Relaxed structures from a DFT study of a regular O atom near the interface of amorphous SiO2 on amorphous InGaZnO4 (model 2)

They can include metastable forms and reference structures, such as a clean host or a free molecule. Learned potentials proposed many of the starting structures, and made any amorphous part.

A reaction's end (Ga20HIn20O150Si35Zn20, charge +1), relaxed in r2SCAN:
246
Lattice="11 0 0 0 11 0 0 0 26.7144" pbc="T T T"
O 6.888 1.394 0.144
In 10.964 9.075 0.095
Zn 8.931 1.135 0.198
O 3.537 9.081 0.165
Zn 10.704 3.408 0.519
O 7.157 3.893 0.524
O 6.707 6.837 0.733
Zn 5.795 0.062 0.867
O 6.774 9.424 0.885
O 9.694 10.583 1.002
Ga 2.52 10.552 1.126
Zn 2.669 7.583 1.241
O 9.72 7.931 1.407
O 9.427 2.418 1.709
Zn 2.233 2.613 1.704
O 3.964 6.256 1.705
O 4.203 0.076 1.812
H 9.859 4.974 1.941
O 1.458 9.196 1.855
O 0.828 4.106 1.997
O 8.964 5.356 1.998
O 1.582 0.883 2.154
In 8.414 9.321 2.311
Zn 10.509 0.788 2.447
In 7.809 3.379 2.605
In 5.726 6.69 2.606
Zn 10.751 7.005 2.595
O 3.38 3.33 3.012
O 1.563 6.895 3.007
In 2.871 5.295 3.245
O 6.53 2.006 3.431
O 7.483 7.628 3.469
Ga 4.602 10.302 3.47
O 6.75 5.064 3.628
O 8.924 10.896 3.564
Ga 1.735 8.667 3.688
O 3.614 8.775 3.731
O 6.403 10.187 3.755
In 0.12 3.638 3.898
Ga 8.462 5.971 3.923
Zn 4.734 2.418 4.021
O 0.138 1.657 4.246
Zn 1.914 0.87 4.28
O 9.138 4.094 4.333
O 4.461 6.281 4.429
O 10.069 6.721 4.436
O 3.866 0.632 4.516
Ga 7.338 0.699 4.502
O 0.953 10.053 4.648
O 1.548 4.703 5.12
Zn 6.91 8.69 5.142
Zn 10.076 0.104 5.174
Ga 5.726 5.146 5.349
Ga 3.754 7.733 5.497
O 4.537 3.676 5.58
O 1.83 7.81 5.577
O 8.651 1.395 5.678
O 5.071 9.02 6
O 6.677 6.736 6.099
O 8.366 9.579 6.078
O 6.213 0.953 6.246
Ga 2.76 3.647 6.172
In 0.266 6.368 6.183
O 2.33 1.838 6.251
In 9.058 3.29 6.437
O 7.038 4.224 6.401
In 4.338 0.067 6.532
Ga 1.106 9.512 6.494
O 10.984 10.992 6.945
O 9.539 5.343 7.03
O 4.025 6.652 7.037
Zn 7.918 0.422 7.331
Zn 6.193 2.682 7.294
Ga 7.746 5.806 7.32
O 2.715 9.902 7.275
Ga 0.887 1.509 7.417
O 10.916 3.069 7.436
O 10.885 8.326 7.44
Zn 5.61 7.739 7.516
Ga 9.061 8.848 7.584
O 2.794 4.13 7.933
O 8.066 2.301 8.147
O 1.08 6.102 8.21
O 8.209 7.408 8.348
Ga 2.994 5.985 8.384
O 4.447 0.632 8.589
Zn 0.184 4.441 8.807
O 8.386 10.133 8.784
Zn 3.365 2.502 8.867
O 5.411 3.074 9.003
O 1.688 1.438 9.073
O 7.214 5.24 9.056
O 5.433 8.744 9.061
Ga 0.676 7.828 9.242
In 3.56 9.726 9.188
O 2.592 7.75 9.538
Ga 8.621 2.709 9.835
O 4.198 5.769 9.813
Ga 8.733 6.171 9.816
Ga 5.677 4.653 9.918
O 0.517 9.589 10.02
Zn 9.833 10.571 10.042
O 9.982 1.506 10.151
O 9.51 4.39 10.162
O 10.332 7.087 10.234
In 7.033 8.939 10.326
In 5.294 1.354 10.443
Ga 0.716 1.968 10.516
O 3.687 2.63 10.844
O 1.049 3.817 10.771
O 7.368 2.15 11.108
Ga 3.722 7.081 11.139
O 3.497 10.597 11.066
O 7.887 7.109 11.177
O 6.098 10.626 11.309
O 8.731 9.732 11.527
Ga 2.745 3.917 11.644
O 5.921 4.733 11.745
In 1.575 10.106 11.74
Zn 10.571 4.658 11.927
O 5.322 7.872 11.867
O 0.922 1.096 12.098
O 2.995 5.679 12.226
In 9.664 7.938 12.255
O 2.716 8.259 12.27
In 7.622 0.386 12.463
Zn 6.935 3.385 12.68
O 10.792 6.292 12.84
In 6.698 6.404 12.776
In 4.396 9.641 12.767
Zn 1.478 7.034 13.166
O 0.312 9.058 13.286
O 2.568 3.415 13.407
O 6.171 1.837 13.478
O 8.092 4.735 13.524
O 10.347 3.461 13.601
O 9.009 0.72 13.839
O 8.174 7.571 13.827
O 2.454 10.477 13.795
In 0.947 2.089 13.895
O 5.629 10.47 14.177
In 3.464 5.057 14.26
O 5.278 6.204 14.397
Si 1.146 9.843 14.478
Si 9.18 4.093 14.573
Si 5.614 0.985 14.754
O 0.181 0.06 14.992
O 2.171 6.488 15.067
Si 9.539 10.974 15.139
O 4.154 1.512 15.235
O 8.976 9.487 15.325
O 8.303 3.013 15.408
Si 8.17 8.1 15.357
O 4.026 8.224 15.6
O 1.64 2.46 15.733
Si 5.3 7.223 15.696
O 1.433 8.897 15.745
O 9.85 5.006 15.755
O 6.6 8.138 15.785
O 6.607 1.138 16.037
Si 2.522 7.751 16.043
Si 3.163 2.392 16.142
O 3.876 3.965 16.141
O 9.202 0.779 16.487
Si 7.995 1.846 16.478
O 8.863 7.228 16.507
O 5.094 6.206 16.941
Si 9.383 5.823 17.082
Si 4.642 4.731 17.413
O 2.546 7.5 17.622
O 3.163 1.932 17.679
O 5.899 3.862 17.845
O 8.209 5.057 17.894
O 7.98 2.41 17.985
O 10.534 6.148 18.17
O 0.733 0.771 18.417
Si 7.384 3.809 18.497
O 3.607 4.83 18.622
Si 2.009 1.756 18.793
Si 2.557 7.913 19.186
O 1.386 3.175 19.256
O 9.843 9.767 19.275
O 2.969 9.451 19.445
Si 10.836 0.043 19.572
Si 10.839 6.54 19.72
O 1.106 7.534 19.763
O 2.873 1.069 19.985
O 3.622 7.037 20.008
O 7.342 3.804 20.105
Si 3.779 5.445 20.121
O 9.907 1.124 20.369
O 0.125 5.145 20.516
O 9.675 7.415 20.453
Si 2.537 10.586 20.529
Si 9.277 8.979 20.622
O 0.94 10.494 20.639
Si 1.255 3.984 20.651
O 5.253 5.233 20.663
O 2.657 4.721 21.021
O 7.685 9.039 20.993
Si 6.482 4.448 21.316
Si 9.386 0.58 21.814
O 0.982 2.863 21.786
O 7.766 0.528 21.947
O 9.807 9.966 21.862
O 3.166 10.432 21.984
O 7.385 5.512 22.097
Si 7.229 10 22.249
O 5.851 3.31 22.271
O 5.637 9.886 22.333
O 10.034 1.516 22.958
Si 4.376 10.615 23.012
Si 0.458 2.265 23.178
O 4.802 1.138 23.325
O 9.591 4.95 23.373
Si 8.243 5.868 23.408
O 8.849 7.379 23.358
Si 5.247 2.655 23.595
O 7.806 9.68 23.746
O 1.384 1.212 24.019
O 3.894 3.386 24.183
O 0.474 3.487 24.232
O 0.868 6.035 24.326
Si 8.863 8.628 24.39
O 3.91 9.941 24.4
Si 10.737 4.885 24.483
O 7.416 5.584 24.742
O 6.384 2.787 24.757
O 3.159 7.381 24.826
O 10.273 9.177 24.875
Si 2 6.407 25.422
Si 3.987 8.669 25.383
O 5.561 8.273 25.461
Si 1.173 1.245 25.636
Si 3.393 3.539 25.709
O 8.159 8.061 25.787
O 2.699 4.982 25.932
O 10.133 4.863 26.022
O 10.725 1.776 26.138
O 2.296 2.388 26.255
O 1.515 10.801 26.273
Si 6.27 2.849 26.369
Si 6.732 8.185 26.538
In 8.23 5.641 26.602
O 1.269 7.187 26.637
O 4.676 3.158 26.675

A reaction's end (Ga20HIn20O150Si35Zn20, charge +1), relaxed in r2SCAN:
246
Lattice="11 0 0 0 11 0 0 0 26.7144" pbc="T T T"
O 6.845 1.363 0.125
O 1.218 6.964 0.061
Zn 8.858 1.196 0.202
O 3.557 9.098 0.173
In 10.88 9.131 0.283
Zn 10.59 3.387 0.535
O 7.157 3.864 0.532
O 6.671 6.825 0.718
Zn 5.693 0.071 0.832
O 6.696 9.449 0.806
O 9.587 10.631 1.002
Ga 2.486 10.57 1.121
Zn 2.739 7.639 1.28
Zn 0.196 6.026 1.527
O 9.377 2.437 1.735
Zn 2.298 2.607 1.659
O 3.95 6.26 1.714
O 4.141 0.095 1.823
O 1.443 9.168 1.788
O 0.861 4.108 1.879
O 9.175 5.452 1.86
O 9.802 8.104 1.923
O 1.521 0.907 2.111
In 8.224 9.582 2.323
Zn 10.45 0.865 2.498
In 5.751 6.65 2.596
In 7.902 3.595 2.689
O 1.393 6.765 2.924
O 3.282 3.35 3.079
Ga 9.059 6.875 3.105
In 2.929 5.372 3.338
O 6.586 2.136 3.445
O 7.433 7.798 3.361
O 6.614 5.013 3.524
Ga 4.551 10.27 3.492
O 8.889 0.066 3.572
Ga 1.512 8.524 3.625
O 3.451 8.79 3.683
O 6.383 10.288 3.677
In 0.324 3.612 3.858
Zn 4.764 2.484 3.969
Zn 1.899 0.764 4.194
O 0.198 1.655 4.289
O 9.351 3.987 4.429
O 4.486 6.359 4.443
O 3.833 0.664 4.466
Ga 7.304 0.815 4.525
H 9.425 5.022 4.582
O 9.884 6.41 4.637
O 0.843 9.993 4.579
Zn 6.908 8.691 5.142
Zn 10.024 0.065 5.21
O 1.62 4.704 5.151
Ga 5.847 5.17 5.254
O 1.751 7.775 5.501
Ga 3.704 7.813 5.459
O 4.612 3.719 5.578
O 8.647 1.383 5.757
O 5.056 9.098 5.882
O 8.438 9.542 5.985
O 6.638 6.767 6.125
O 6.184 1.004 6.235
Ga 2.848 3.659 6.197
In 0.251 6.357 6.234
O 7.141 4.246 6.336
O 2.466 1.836 6.359
Ga 1.093 9.494 6.443
In 4.269 0.175 6.511
In 9.12 3.25 6.536
O 0.036 10.998 6.923
O 3.92 6.803 7.035
Zn 6.178 2.783 7.245
O 9.594 5.29 7.213
O 2.721 9.868 7.208
Ga 7.783 5.833 7.272
Zn 7.849 0.472 7.375
Ga 0.955 1.488 7.436
O 10.888 8.335 7.437
O 10.99 3.046 7.473
Zn 5.572 7.772 7.466
Ga 9.059 8.866 7.549
O 2.855 4.177 7.941
O 8.031 2.333 8.189
O 1.085 6.116 8.238
O 8.228 7.427 8.322
Ga 2.993 6.028 8.387
O 4.435 0.64 8.582
O 8.368 10.154 8.736
Zn 0.116 4.481 8.811
Zn 3.351 2.529 8.878
O 5.407 3.1 8.978
O 7.205 5.267 9.013
O 5.436 8.786 9.006
O 1.708 1.408 9.114
Ga 0.661 7.843 9.247
In 3.552 9.737 9.152
O 2.576 7.787 9.562
O 4.221 5.827 9.795
Ga 8.72 6.178 9.787
Ga 8.604 2.722 9.873
Ga 5.679 4.683 9.893
O 0.472 9.592 10.028
Zn 9.796 10.582 10.03
O 9.966 1.513 10.147
O 9.48 4.395 10.202
O 10.327 7.074 10.233
In 6.999 8.935 10.319
In 5.305 1.375 10.411
Ga 0.698 1.973 10.517
O 3.708 2.655 10.846
O 1.035 3.817 10.782
O 3.477 10.588 11.046
O 7.349 2.147 11.126
Ga 3.713 7.1 11.139
O 7.878 7.115 11.156
O 6.074 10.639 11.293
O 8.698 9.735 11.507
Ga 2.731 3.915 11.643
O 5.933 4.748 11.723
In 1.563 10.111 11.725
O 5.324 7.895 11.847
Zn 10.558 4.666 11.937
O 0.906 1.1 12.099
O 2.996 5.679 12.212
In 9.658 7.945 12.23
O 2.716 8.262 12.292
In 7.587 0.373 12.477
Zn 6.92 3.398 12.681
O 10.781 6.302 12.848
In 6.697 6.415 12.761
In 4.386 9.663 12.751
Zn 1.469 7.036 13.161
O 0.301 9.071 13.272
O 2.563 3.416 13.409
O 6.17 1.857 13.498
O 8.081 4.739 13.541
O 10.336 3.458 13.606
O 8.989 0.703 13.842
O 8.169 7.581 13.814
O 2.446 10.491 13.787
In 0.941 2.089 13.894
In 3.466 5.059 14.247
O 5.644 10.48 14.156
O 5.274 6.212 14.383
Si 1.141 9.848 14.464
Si 9.172 4.089 14.58
Si 5.614 0.988 14.757
O 0.175 0.062 14.991
O 2.173 6.484 15.06
Si 9.533 10.966 15.139
O 4.147 1.497 15.231
Si 8.17 8.094 15.348
O 8.983 9.476 15.337
O 8.297 3.009 15.419
O 4.026 8.225 15.602
O 1.636 2.457 15.735
Si 5.299 7.223 15.687
O 1.432 8.896 15.728
O 9.854 4.993 15.764
O 6.6 8.136 15.78
O 6.599 1.132 16.049
Si 2.519 7.75 16.03
Si 3.161 2.386 16.134
O 3.88 3.957 16.134
O 9.197 0.771 16.49
Si 7.991 1.838 16.483
O 8.856 7.213 16.498
O 5.095 6.199 16.929
Si 9.384 5.817 17.083
Si 4.649 4.724 17.402
O 2.534 7.489 17.609
O 3.17 1.919 17.669
O 5.907 3.86 17.842
O 8.217 5.052 17.905
O 7.981 2.401 17.994
O 10.531 6.153 18.176
O 0.749 0.746 18.435
Si 7.389 3.803 18.498
O 3.622 4.819 18.62
Si 2.026 1.739 18.788
Si 2.563 7.9 19.172
O 1.402 3.157 19.25
O 9.879 9.735 19.317
O 2.969 9.441 19.423
Si 10.862 0.021 19.599
Si 10.854 6.521 19.726
O 1.124 7.511 19.771
O 2.902 1.059 19.978
O 3.64 7.031 19.99
O 7.346 3.804 20.108
Si 3.791 5.439 20.114
O 9.915 1.096 20.385
O 0.134 5.118 20.512
O 9.707 7.388 20.497
Si 2.573 10.575 20.519
Si 1.272 3.966 20.643
O 5.256 5.229 20.682
Si 9.318 8.952 20.668
O 0.976 10.498 20.672
O 2.666 4.716 21.015
O 7.732 8.996 21.067
Si 6.491 4.444 21.322
Si 9.405 0.561 21.836
O 1.008 2.84 21.779
O 9.851 9.953 21.899
O 3.254 10.402 21.948
O 7.788 0.487 22
O 7.391 5.51 22.111
O 5.87 3.294 22.274
Si 7.29 9.953 22.328
O 5.703 9.808 22.446
O 10.042 1.522 22.964
Si 4.419 10.577 23.025
Si 0.476 2.25 23.17
O 4.859 1.097 23.333
O 9.592 4.905 23.367
Si 8.255 5.842 23.423
O 8.894 7.343 23.419
Si 5.271 2.626 23.593
O 7.909 9.66 23.821
O 1.374 1.184 24.023
O 3.894 3.326 24.168
O 0.51 3.478 24.22
O 0.867 6.027 24.338
O 3.88 9.917 24.398
Si 10.748 4.86 24.467
Si 8.921 8.57 24.474
O 6.387 2.797 24.768
O 7.424 5.564 24.755
O 3.078 7.385 24.925
O 10.343 9.039 25.022
O 5.544 8.221 25.42
Si 3.976 8.66 25.393
Si 1.981 6.33 25.466
Si 1.133 1.224 25.638
Si 3.391 3.476 25.69
O 2.71 4.921 25.914
O 8.18 8.028 25.862
O 10.164 4.867 26.009
O 10.684 1.768 26.123
O 2.289 2.342 26.247
O 1.465 10.783 26.28
Si 6.262 2.836 26.383
Si 6.702 8.164 26.523
In 8.205 5.583 26.625
O 4.659 3.118 26.68

A reaction's end (Ga20HIn20O150Si35Zn20, charge +1), relaxed in r2SCAN:
246
Lattice="11 0 0 0 11 0 0 0 26.7144" pbc="T T T"
Zn 8.903 1.144 0.133
O 6.889 1.367 0.114
O 1.241 6.962 0.08
O 3.576 9.038 0.236
In 10.944 9.101 0.252
Zn 10.692 3.321 0.458
O 7.191 3.868 0.575
Zn 5.686 0.057 0.694
O 6.723 9.466 0.842
O 6.718 6.844 0.851
O 9.601 10.576 0.961
Ga 2.505 10.492 1.105
Zn 0.264 5.899 1.449
Zn 2.773 7.659 1.536
O 9.438 2.407 1.635
O 4.156 0.175 1.729
Zn 2.374 2.52 1.678
O 9.316 5.543 1.812
O 3.974 6.168 1.758
O 1.406 9.14 1.82
O 0.927 4.007 1.861
O 1.52 0.842 2.049
O 9.932 8.186 2.172
Zn 10.481 0.858 2.436
In 8.259 9.636 2.37
In 8.036 3.56 2.666
In 5.651 6.891 2.718
O 1.386 6.701 2.886
O 3.303 3.281 3.119
Ga 8.927 6.75 3.216
In 2.889 5.278 3.321
O 4.068 8.594 3.322
O 7.146 5.373 3.438
O 7.445 7.935 3.402
Ga 0.452 8.278 3.439
Ga 4.652 10.337 3.366
O 8.904 0.195 3.53
O 6.571 2.326 3.531
O 6.444 10.425 3.722
In 0.239 3.569 3.826
Zn 1.848 0.564 4.066
Zn 4.745 2.527 4.116
O 0.254 1.595 4.265
O 9.333 4.009 4.339
O 3.762 0.568 4.419
H 7.136 5.14 4.389
Ga 7.308 0.939 4.525
O 4.449 6.268 4.475
O 10.211 7.133 4.521
O 0.689 9.831 4.511
Ga 3.684 7.921 5.138
Zn 10.011 0.119 5.181
O 1.527 4.684 5.151
Zn 6.88 8.824 5.165
O 1.905 7.774 5.605
O 4.394 3.72 5.727
O 8.636 1.467 5.755
O 4.921 9.133 5.875
Ga 5.261 5.404 5.953
O 8.374 9.686 6.039
O 6.122 1.089 6.211
In 0.252 6.372 6.188
O 6.603 6.988 6.154
Ga 2.621 3.599 6.268
O 6.891 4.457 6.277
O 2.436 1.773 6.427
In 9.124 3.381 6.415
Ga 1.108 9.432 6.373
In 4.196 0.24 6.501
O -0.001 10.942 6.877
O 9.5 5.394 6.976
O 4.138 6.483 7.046
Zn 6.193 2.835 7.232
Ga 7.746 5.978 7.23
O 2.644 9.977 7.25
Zn 7.865 0.541 7.355
Ga 0.889 1.412 7.446
O 10.995 3.043 7.396
Zn 5.475 7.948 7.445
O 10.885 8.339 7.42
Ga 9.082 8.943 7.542
O 2.644 4.136 8.048
O 8.041 2.46 8.116
O 1.082 6.138 8.186
O 8.277 7.497 8.347
Ga 2.988 6.042 8.412
O 4.434 0.673 8.593
O 8.356 10.217 8.743
Zn 0.57 4.314 8.763
Zn 3.347 2.471 8.884
O 5.381 3.151 8.954
O 7.195 5.344 8.961
O 1.653 1.403 9.125
O 5.369 8.816 9.051
Ga 0.649 7.855 9.212
In 3.486 9.8 9.166
O 2.586 7.774 9.483
Ga 8.604 2.773 9.829
O 4.178 5.787 9.836
Ga 8.748 6.18 9.778
Ga 5.704 4.721 9.872
O 0.486 9.608 10.013
Zn 9.799 10.594 10.036
O 9.945 1.534 10.108
O 10.351 7.086 10.243
O 9.416 4.418 10.259
In 7.02 8.945 10.275
In 5.338 1.404 10.406
Ga 0.666 1.96 10.546
O 3.7 2.627 10.85
O 1.043 3.814 10.755
O 7.349 2.144 11.082
Ga 3.716 7.094 11.149
O 7.877 7.128 11.14
O 3.445 10.606 11.065
O 6.071 10.635 11.274
O 8.709 9.739 11.5
Ga 2.75 3.913 11.641
O 5.961 4.754 11.698
In 1.538 10.105 11.744
Zn 10.518 4.681 11.912
O 5.311 7.887 11.862
O 0.862 1.091 12.123
O 2.993 5.674 12.232
In 9.657 7.94 12.225
O 2.69 8.254 12.252
In 7.583 0.365 12.465
Zn 6.951 3.401 12.652
In 4.386 9.666 12.733
In 6.7 6.42 12.753
O 10.774 6.294 12.856
Zn 1.464 7.026 13.162
O 0.297 9.058 13.29
O 2.551 3.411 13.403
O 6.18 1.868 13.477
O 8.08 4.745 13.545
O 10.335 3.464 13.603
O 8.981 0.695 13.838
O 8.17 7.582 13.81
O 2.447 10.469 13.793
In 0.928 2.098 13.911
O 5.651 10.491 14.133
In 3.451 5.05 14.265
O 5.269 6.201 14.38
Si 1.139 9.84 14.479
Si 9.175 4.097 14.581
Si 5.622 0.998 14.737
O 0.173 0.059 14.991
O 2.167 6.484 15.077
Si 9.529 10.961 15.136
O 4.153 1.503 15.214
Si 8.167 8.09 15.346
O 8.982 9.47 15.341
O 8.307 3.014 15.423
O 4.024 8.221 15.601
O 1.645 2.454 15.746
Si 5.295 7.216 15.68
O 1.431 8.896 15.749
O 9.862 4.998 15.767
O 6.595 8.133 15.769
O 6.601 1.14 16.033
Si 2.521 7.751 16.046
Si 3.171 2.372 16.141
O 3.884 3.945 16.148
O 9.196 0.768 16.485
Si 7.993 1.839 16.479
O 8.843 7.207 16.5
O 5.093 6.196 16.927
Si 9.391 5.819 17.088
Si 4.658 4.72 17.408
O 2.552 7.505 17.63
O 3.186 1.876 17.668
O 5.922 3.863 17.845
O 8.238 5.043 17.92
O 7.983 2.392 17.994
O 10.539 6.17 18.175
O 0.771 0.713 18.466
Si 7.402 3.797 18.505
O 3.638 4.808 18.632
Si 2.052 1.708 18.801
O 1.43 3.134 19.244
Si 2.581 7.891 19.2
O 9.911 9.707 19.356
O 2.988 9.426 19.484
Si 10.886 0 19.637
Si 10.866 6.509 19.731
O 1.141 7.492 19.792
O 2.931 1.044 19.998
O 3.661 7.013 20.005
O 7.356 3.792 20.115
Si 3.803 5.421 20.13
O 9.924 1.069 20.414
O 0.14 5.092 20.493
O 9.723 7.364 20.523
Si 1.282 3.946 20.634
Si 2.598 10.571 20.572
O 5.261 5.199 20.714
Si 9.337 8.928 20.704
O 1 10.501 20.724
O 2.668 4.702 21.02
O 7.751 8.976 21.103
Si 6.499 4.407 21.341
O 1.011 2.818 21.765
Si 9.426 0.536 21.87
O 9.868 9.927 21.937
O 7.811 0.464 22.046
O 3.274 10.418 22.008
O 7.392 5.46 22.154
O 5.885 3.236 22.275
Si 7.305 9.931 22.365
O 5.716 9.792 22.472
O 10.073 1.497 22.991
Si 4.445 10.558 23.086
Si 0.509 2.232 23.168
O 4.903 1.067 23.428
O 9.621 4.899 23.379
O 8.873 7.32 23.446
Si 8.266 5.806 23.455
Si 5.305 2.611 23.624
O 7.906 9.635 23.868
O 1.438 1.168 23.991
O 3.929 3.324 24.183
O 0.549 3.463 24.211
O 0.906 6.013 24.358
Si 10.787 4.847 24.468
Si 8.918 8.538 24.507
O 3.931 9.878 24.461
O 6.428 2.828 24.786
O 7.453 5.535 24.799
O 3.12 7.349 24.95
O 10.355 8.998 25.017
Si 2.011 6.315 25.504
O 5.576 8.176 25.498
Si 4.006 8.611 25.455
Si 1.202 1.17 25.606
Si 3.421 3.458 25.706
O 2.716 4.888 25.946
O 8.21 7.999 25.924
O 10.197 4.832 26.008
O 10.741 1.696 26.072
O 2.339 2.291 26.238
O 1.524 10.72 26.233
Si 6.302 2.85 26.403
Si 6.731 8.145 26.604
O 4.696 3.112 26.694
In 8.234 5.59 26.664

A reaction's end (Ga20HIn20O150Si35Zn20, charge +1), relaxed in r2SCAN:
246
Lattice="11 0 0 0 11 0 0 0 26.7144" pbc="T T T"
In 8.315 5.76 0.013
O 1.362 7.002 0.042
In 0.053 9.122 0.103
Zn 9.043 1.116 0.229
O 7.067 1.373 0.165
O 3.508 9.118 0.19
O 7.372 3.862 0.398
Zn 10.691 3.477 0.562
O 6.733 6.964 0.758
O 6.902 9.539 1.04
O 9.801 10.568 1.063
Ga 2.592 10.578 1.167
Zn 2.764 7.675 1.337
O 9.886 7.807 1.326
Zn 6.11 0.327 1.455
Zn 0.1 6.285 1.567
Zn 2.402 2.612 1.72
O 3.975 6.29 1.74
O 9.584 2.422 1.849
O 1.458 9.217 1.848
O 4.278 0.04 1.876
O 0.986 4.152 1.953
O 9.142 5.33 1.988
O 1.666 0.923 2.196
In 8.616 9.154 2.304
Zn 10.599 0.724 2.473
In 7.878 3.405 2.517
In 5.763 6.662 2.61
H 5.434 4.194 2.684
O 3.671 3.422 2.854
O 1.428 6.79 2.938
O 6.236 4.635 3.045
O 6.543 1.803 3.189
In 2.841 5.284 3.241
O 7.541 7.453 3.498
Ga 4.496 10.223 3.533
O 8.876 10.766 3.579
In 10.977 3.6 3.705
Ga 8.933 6.144 3.678
Ga 1.472 8.514 3.667
O 3.426 8.746 3.728
O 6.3 10.08 3.847
Zn 4.785 2.379 4.07
O 0.106 1.648 4.241
Zn 1.865 0.807 4.317
O 9.061 4.248 4.328
O 4.457 6.304 4.429
O 3.822 0.635 4.528
Ga 7.301 0.608 4.454
O 10.15 7.062 4.605
O 0.852 9.992 4.64
O 1.454 4.6 5.036
Zn 10.017 0.11 5.163
Zn 6.9 8.618 5.154
Ga 3.676 7.766 5.428
O 8.576 1.448 5.58
O 4.364 3.643 5.605
O 1.801 7.761 5.616
Ga 5.295 5.296 5.804
O 4.926 9.03 6.03
O 8.248 9.636 6.137
O 6.133 0.992 6.202
Ga 2.577 3.555 6.161
In 0.218 6.333 6.192
O 6.578 6.852 6.186
O 2.236 1.738 6.28
In 8.985 3.323 6.399
O 6.842 4.327 6.385
In 4.248 0.096 6.545
Ga 1.032 9.481 6.486
O 10.874 10.958 6.942
O 4.069 6.442 6.965
O 9.464 5.309 7.062
Zn 7.847 0.428 7.284
Zn 6.136 2.699 7.273
Ga 7.694 5.856 7.293
O 2.609 9.934 7.298
O 10.852 3.041 7.413
Ga 0.785 1.455 7.453
Zn 5.525 7.822 7.539
O 10.843 8.326 7.478
Ga 9.03 8.881 7.597
O 2.697 4.071 7.923
O 8.017 2.313 8.096
O 1.04 6.067 8.185
Ga 2.946 5.916 8.367
O 8.202 7.427 8.361
O 4.396 0.633 8.595
Zn 0.116 4.415 8.786
O 8.33 10.156 8.802
Zn 3.309 2.473 8.87
O 5.37 3.073 8.997
O 7.173 5.262 9.039
O 1.623 1.407 9.092
O 5.337 8.738 9.115
Ga 0.642 7.821 9.236
In 3.465 9.748 9.199
O 2.563 7.721 9.469
Ga 8.577 2.702 9.799
O 4.156 5.746 9.792
Ga 8.705 6.171 9.8
Ga 5.656 4.65 9.911
O 0.489 9.578 10.039
Zn 9.8 10.565 10.045
O 9.941 1.506 10.129
O 9.469 4.378 10.146
O 10.322 7.054 10.239
In 7.005 8.943 10.316
In 5.258 1.353 10.448
Ga 0.667 1.972 10.534
O 3.643 2.624 10.839
O 1.014 3.816 10.775
O 7.332 2.147 11.082
Ga 3.704 7.078 11.111
O 3.462 10.619 11.075
O 7.865 7.114 11.168
O 6.07 10.624 11.31
O 8.709 9.73 11.534
Ga 2.714 3.92 11.642
O 5.9 4.736 11.736
In 1.54 10.119 11.757
Zn 10.539 4.667 11.913
O 5.294 7.863 11.872
O 0.876 1.103 12.116
O 2.981 5.682 12.214
O 2.685 8.262 12.217
In 9.645 7.934 12.25
In 7.599 0.385 12.461
Zn 6.929 3.39 12.662
O 10.772 6.292 12.841
In 6.682 6.406 12.771
In 4.377 9.641 12.761
Zn 1.462 7.037 13.145
O 0.298 9.048 13.301
O 2.553 3.423 13.408
O 6.163 1.847 13.47
O 8.083 4.744 13.505
O 10.334 3.474 13.6
O 9 0.746 13.822
O 8.159 7.573 13.825
O 2.442 10.461 13.798
In 0.928 2.106 13.909
O 5.613 10.485 14.17
In 3.456 5.064 14.254
O 5.274 6.2 14.402
Si 1.131 9.84 14.489
Si 9.169 4.114 14.568
Si 5.606 1 14.751
O 0.168 0.066 14.987
O 2.16 6.502 15.042
Si 9.522 10.997 15.124
O 4.148 1.535 15.229
Si 8.163 8.115 15.35
O 8.94 9.517 15.302
O 8.288 3.043 15.409
O 4.021 8.226 15.584
O 1.636 2.471 15.743
O 9.845 5.034 15.74
Si 5.294 7.225 15.696
O 6.596 8.138 15.789
O 1.427 8.905 15.762
O 6.601 1.159 16.033
Si 2.517 7.752 16.032
Si 3.162 2.411 16.147
O 3.865 3.987 16.153
O 9.195 0.806 16.473
Si 7.987 1.873 16.478
O 8.888 7.267 16.498
O 5.087 6.22 16.949
Si 9.392 5.853 17.072
Si 4.649 4.742 17.424
O 2.556 7.469 17.605
O 3.179 1.955 17.683
O 5.917 3.876 17.832
O 8.208 5.093 17.87
O 7.991 2.439 17.987
O 10.541 6.162 18.169
O 0.762 0.793 18.425
Si 7.399 3.845 18.491
O 3.656 4.826 18.668
Si 2.039 1.771 18.809
Si 2.583 7.909 19.163
O 1.426 3.184 19.296
O 9.868 9.791 19.282
O 2.988 9.454 19.385
Si 10.872 0.058 19.581
Si 10.862 6.551 19.718
O 1.137 7.535 19.753
O 2.913 1.066 19.983
O 3.658 7.055 19.997
O 7.372 3.881 20.099
Si 3.82 5.467 20.157
O 9.961 1.15 20.384
O 0.147 5.159 20.517
O 9.711 7.435 20.462
Si 2.581 10.573 20.497
Si 9.315 8.999 20.635
O 0.984 10.489 20.628
Si 1.285 4.009 20.681
O 5.283 5.276 20.744
O 2.681 4.758 21.05
O 7.729 9.05 21.021
Si 6.528 4.471 21.35
Si 9.418 0.604 21.819
O 1.008 2.907 21.835
O 7.794 0.549 21.92
O 9.854 9.995 21.864
O 3.24 10.377 21.93
O 5.912 3.272 22.24
O 7.433 5.486 22.195
Si 7.282 10.021 22.274
O 5.699 9.832 22.399
O 10.057 1.534 22.976
Si 4.407 10.572 23.004
Si 0.474 2.289 23.215
O 4.84 1.098 23.281
O 9.692 5.068 23.427
O 8.835 7.451 23.395
Si 8.299 5.917 23.484
Si 5.34 2.593 23.565
O 7.909 9.787 23.766
O 1.407 1.237 24.053
O 4.016 3.343 24.19
O 0.468 3.49 24.291
O 1.045 6.005 24.37
Si 8.91 8.697 24.429
O 3.858 9.921 24.373
Si 10.833 4.94 24.531
O 6.513 2.682 24.696
O 7.527 5.64 24.848
O 10.364 9.17 24.887
O 3.277 7.361 24.956
Si 4.031 8.728 25.435
Si 2.16 6.325 25.5
O 5.625 8.48 25.548
Si 1.243 1.277 25.675
Si 3.557 3.476 25.728
O 8.195 8.217 25.841
O 2.878 4.918 25.973
O 10.264 4.983 26.086
O 10.805 1.814 26.218
O 2.427 2.359 26.275
Si 6.455 2.799 26.309
O 1.56 10.831 26.315
Si 6.79 8.361 26.63
O 4.862 3.1 26.657
